Relaxed point defects in PdPb2F6 (C2/m)

Each is one defect in a periodic cell, named by the atoms that it adds and removes. Nearby atoms may have rearranged, and its site needn't be the most stable one. Unless it was free, the lattice is the bulk crystal's, which may come from another functional.

Tl in place of one Pb atom (F36Pb11Pd6Tl, charge -1), loosely relaxed in r2SCAN:
54
Lattice="9.0139 2.9811 -0.2246 -1.5592 5.9623 8.3722 -1.5592 -5.9623 8.3722" pbc="T T T"
Pd 0.008 0.006 0.004
F 5.52 1.402 1.094
Tl 3.675 -0.002 2.545
Pb 6.711 2.966 2.543
F 8.22 1.463 3.935
F 5.21 4.489 4.035
F 8.202 4.493 3.959
F 2.093 -1.608 4.224
F 2.077 1.61 4.22
F 5.374 1.649 4.168
Pb 6.745 5.96 5.437
Pb 6.732 0.001 5.456
Pb 3.732 2.962 5.528
Pb 0.743 -0.003 5.589
F 5.066 -1.354 6.931
F 5.069 1.347 6.927
F 5.09 4.591 6.87
F -0.946 -4.615 7.043
F 2.117 -1.558 7.012
F -0.943 -1.359 7.047
F 2.127 1.547 7.011
F 2.024 4.276 6.958
F -0.94 1.359 7.056
F -0.943 4.612 7.057
Pd 7.449 2.976 8.137
Pd 4.445 -0.002 8.243
Pd 4.513 5.958 8.192
Pd 1.408 -2.913 8.28
Pd 1.418 2.91 8.27
F 6.828 1.614 9.436
F 0.689 -4.236 9.542
F 6.837 -1.615 9.452
F 3.811 -1.357 9.548
F 3.82 1.358 9.548
F 0.699 4.241 9.524
F 6.845 4.325 9.457
F 3.968 4.555 9.476
F 6.855 7.603 9.478
F 0.788 -1.562 9.597
F 0.806 1.565 9.597
Pb 5.167 2.994 10.913
Pb 2.157 -0.003 10.997
Pb -0.849 -2.992 11.056
Pb -0.829 2.988 11.061
F 3.669 1.472 12.403
F 0.677 -1.449 12.475
F 0.687 1.449 12.48
F 3.825 4.309 12.533
F -2.325 -1.49 12.599
F -2.303 1.487 12.566
Pb 2.178 3 13.903
Pb -0.823 0.004 13.994
F 3.524 1.36 15.238
F 0.465 1.684 15.344

Tl in place of one Pb atom (F36Pb11Pd6Tl, charge +1), loosely relaxed in r2SCAN:
54
Lattice="9.0139 2.9811 -0.2246 -1.5592 5.9623 8.3722 -1.5592 -5.9623 8.3722" pbc="T T T"
F 5.219 1.288 1.257
F 2.521 1.417 1.322
Pb 6.728 3 2.534
Tl 3.738 -0.002 2.68
F 5.083 1.364 3.897
F 2.373 -1.335 3.972
F 2.378 1.344 3.974
F 5.207 4.452 4.032
F -0.773 -1.476 4.228
F -0.779 1.456 4.201
Pb 6.722 0.002 5.462
Pb 3.697 3.004 5.533
Pb 6.706 5.969 5.484
Pb 0.704 -0.005 5.638
F 5.037 -1.357 6.864
F 5.032 1.352 6.863
F -0.966 -4.598 7.049
F 1.961 -1.758 6.98
F -0.954 1.332 7.042
F 1.974 1.75 6.985
F 2.097 4.423 6.968
F 5.018 4.632 6.951
F -0.955 -1.351 7.052
F -0.959 4.609 7.054
Pd 7.432 -2.978 8.143
Pd 4.437 -0.005 8.193
Pd 1.49 -3.134 8.34
Pd 1.499 3.133 8.341
Pd 4.334 5.969 8.271
Pd -1.554 -0.004 8.383
F 6.809 -1.636 9.468
F 3.846 -1.343 9.539
F 3.836 1.342 9.526
F 6.864 1.64 9.5
F 6.855 4.341 9.474
F 6.81 7.588 9.455
F 3.664 4.691 9.63
F 0.874 -1.786 9.666
F 0.88 1.786 9.666
F 0.963 4.542 9.692
Pb 5.151 2.96 10.89
Pb 2.154 -0.001 10.966
Pb -0.853 -3.006 11.065
Pb -0.851 3.002 11.054
F 6.617 1.457 12.277
F 6.627 4.515 12.297
F 3.519 4.595 12.275
F 3.642 1.517 12.407
F 0.623 -1.506 12.486
F 0.615 1.499 12.484
Pb 2.132 2.963 13.895
Pb -0.855 0.001 13.957
F 3.452 1.337 15.313
F 0.533 1.531 15.345

Tl in place of one Pb atom (F36Pb11Pd6Tl, atomic moments summing to 1 μB), loosely relaxed in r2SCAN:
54
Lattice="9.0139 2.9811 -0.2246 -1.5592 5.9623 8.3722 -1.5592 -5.9623 8.3722" pbc="T T T"
F 5.446 1.406 1.078
Tl 3.641 0 2.549
Pb 6.673 2.956 2.559
F 8.217 1.485 3.939
F 5.189 4.493 4.034
F 8.196 4.472 3.96
F 2.068 1.625 4.241
F 5.351 1.622 4.174
F 2.09 -1.619 4.253
Pb 6.736 0.005 5.424
Pb 6.741 5.956 5.434
Pb 3.741 2.966 5.514
Pb 0.751 0 5.598
F 5.108 4.602 6.902
F 5.097 -1.357 6.969
F 5.089 1.342 6.954
F 2.039 4.279 6.971
F -0.946 -4.625 7.056
F 2.151 -1.565 7.073
F -0.926 -1.359 7.074
F -0.924 1.361 7.083
F 2.159 1.553 7.079
F -0.941 4.614 7.076
Pd 7.441 -2.976 8.143
Pd 7.445 2.977 8.14
Pd 4.433 -0.002 8.24
Pd 4.486 5.964 8.204
Pd 1.4 -2.936 8.278
Pd 1.407 2.932 8.276
F 6.776 -1.616 9.41
F 6.783 1.614 9.41
F 0.626 4.286 9.449
F 6.809 4.325 9.437
F 6.806 7.613 9.448
F 0.612 -4.279 9.46
F 3.771 -1.349 9.523
F 3.774 1.358 9.513
F 3.899 4.556 9.455
F 0.755 -1.598 9.587
F 0.771 1.599 9.593
Pb 5.138 3.005 10.925
Pb 2.122 0 11.008
Pb -0.879 -2.988 11.076
Pb -0.862 2.994 11.081
F 3.649 1.467 12.399
F 0.654 -1.454 12.472
F 0.665 1.457 12.483
F 3.808 4.335 12.535
F -2.339 -1.493 12.582
F -2.306 1.494 12.559
Pb 2.195 2.996 13.887
Pb -0.821 0.004 13.967
F 3.555 1.367 15.28
F 0.486 1.674 15.355
